Relaxed structures: F-43m AlAs(110) on Cc Cu2SiSe3(010)

2 cells of AlAs(110) on 1 of Cu2SiSe3(010), with [1-1-2] along [100]; the film is strained by −2.9% and −4.7% in the plane and +2.8% along its normal. The learned potential PET-MAD placed the film on the substrate, for up to three pairs of terminations. DFT then relaxed up to 6 Å on each side of the interface, with the rest of the substrate held and the rest of the film rigid, and the same atoms of each slab alone.

The interface (18 Al, 18 As, 16 Cu, 24 Se and 8 Si atoms), relaxed in r2SCAN+rVV10:
84
Lattice="6.6531 0 0 2.1079 6.3166 0 0 0 53.76" pbc="T T F"
Se 4.475 5.409 6.674
Se 6.721 2.44 6.832
Si 4.844 3.396 7.529
Cu 0.564 0.263 7.679
Se 3.399 2.298 8.826
Cu 5.365 6.154 8.773
Cu 1.105 3.074 8.919
Se 7.728 5.5 9.045
Cu 4.363 3.161 10.834
Se 6.661 2.242 10.942
Se 4.387 5.552 10.888
Si 2.21 6.156 10.862
Se 7.708 5.404 12.786
Se 3.349 2.386 12.856
Si 1.179 3.006 12.857
Cu 5.435 6.314 12.882
Se 6.693 2.358 14.695
Cu 2.163 6.3 14.73
Cu 4.435 3.141 14.845
Se 4.42 5.517 14.88
Cu 1.054 3.156 16.694
Se 7.73 5.544 16.719
Si 5.559 6.164 16.718
Se 3.327 2.246 16.789
Se 4.381 5.404 18.629
Se 6.676 2.386 18.698
Si 4.506 3.006 18.7
Cu 2.108 6.314 18.724
Se 3.366 2.358 20.538
Cu 5.489 6.3 20.573
Cu 1.109 3.141 20.688
Se 7.747 5.517 20.723
Cu 4.381 3.156 22.536
Se 6.654 2.246 22.631
Se 4.403 5.544 22.562
Si 2.233 6.164 22.561
Se 3.352 2.364 24.516
Si 1.191 2.999 24.534
Se 7.709 5.4 24.478
Cu 5.431 6.295 24.582
Se 6.702 2.359 26.369
Cu 2.194 6.303 26.409
Cu 4.457 3.119 26.48
Se 4.422 5.481 26.578
Se 3.34 2.233 28.398
Cu 1.086 3.089 28.384
Se 7.656 5.502 28.356
Si 5.447 6.229 28.451
As 6.706 2.335 30.336
Al 4.435 2.968 30.437
As 4.327 5.411 30.362
Al 8.699 6.295 30.415
Al 7.639 3.009 32.437
As 7.69 5.417 32.445
Al 5.419 6.204 32.45
As 3.283 2.29 32.461
As 6.625 2.276 34.522
Al 4.351 3.03 34.516
As 4.351 5.434 34.5
Al 2.07 6.196 34.509
As 3.295 2.274 36.572
Al 1.022 3.033 36.573
As 7.675 5.433 36.572
Al 5.402 6.192 36.573
As 6.621 2.274 38.631
Al 4.349 3.033 38.632
As 4.348 5.433 38.631
Al 2.076 6.192 38.632
As 3.295 2.274 40.69
Al 1.022 3.033 40.691
As 7.675 5.433 40.69
Al 5.402 6.192 40.691
Al 4.368 3.045 42.715
Al 2.095 6.204 42.715
As 6.649 2.292 42.772
As 4.376 5.45 42.772
As 3.299 2.269 44.757
As 7.679 5.428 44.757
Al 1.013 3.018 44.912
Al 5.393 6.177 44.912
Al 0.333 0.14 46.403
Al 4.713 3.299 46.403
As 6.795 2.4 47.12
As 4.522 5.558 47.12

The strained slab of F-43m AlAs(110) alone (18 Al and 18 As atoms), relaxed in r2SCAN+rVV10:
36
Lattice="6.6531 0 0 2.1079 6.3166 0 0 0 30.24" pbc="T T F"
As 6.792 2.401 6.614
As 4.519 5.558 6.614
Al 0.317 0.132 7.318
Al 4.697 3.289 7.318
Al 7.658 3.026 8.832
Al 5.385 6.184 8.832
As 3.292 2.276 8.978
As 7.673 5.434 8.977
As 6.647 2.298 10.967
Al 4.361 3.05 11.028
As 4.374 5.456 10.967
Al 2.089 6.208 11.027
As 3.292 2.282 13.058
Al 1.019 3.041 13.059
As 7.672 5.44 13.058
Al 5.4 6.199 13.059
As 6.618 2.282 15.117
Al 4.346 3.041 15.117
As 4.346 5.44 15.117
Al 2.073 6.199 15.117
As 3.292 2.282 17.176
Al 1.019 3.041 17.176
As 7.672 5.44 17.176
Al 5.4 6.199 17.176
Al 4.365 3.053 19.201
Al 2.092 6.211 19.201
As 6.646 2.3 19.257
As 4.373 5.458 19.257
As 3.296 2.277 21.242
As 7.676 5.435 21.242
Al 1.01 3.026 21.397
Al 5.39 6.184 21.397
Al 0.33 0.148 22.889
Al 4.71 3.306 22.889
As 6.792 2.408 23.605
As 4.519 5.566 23.605
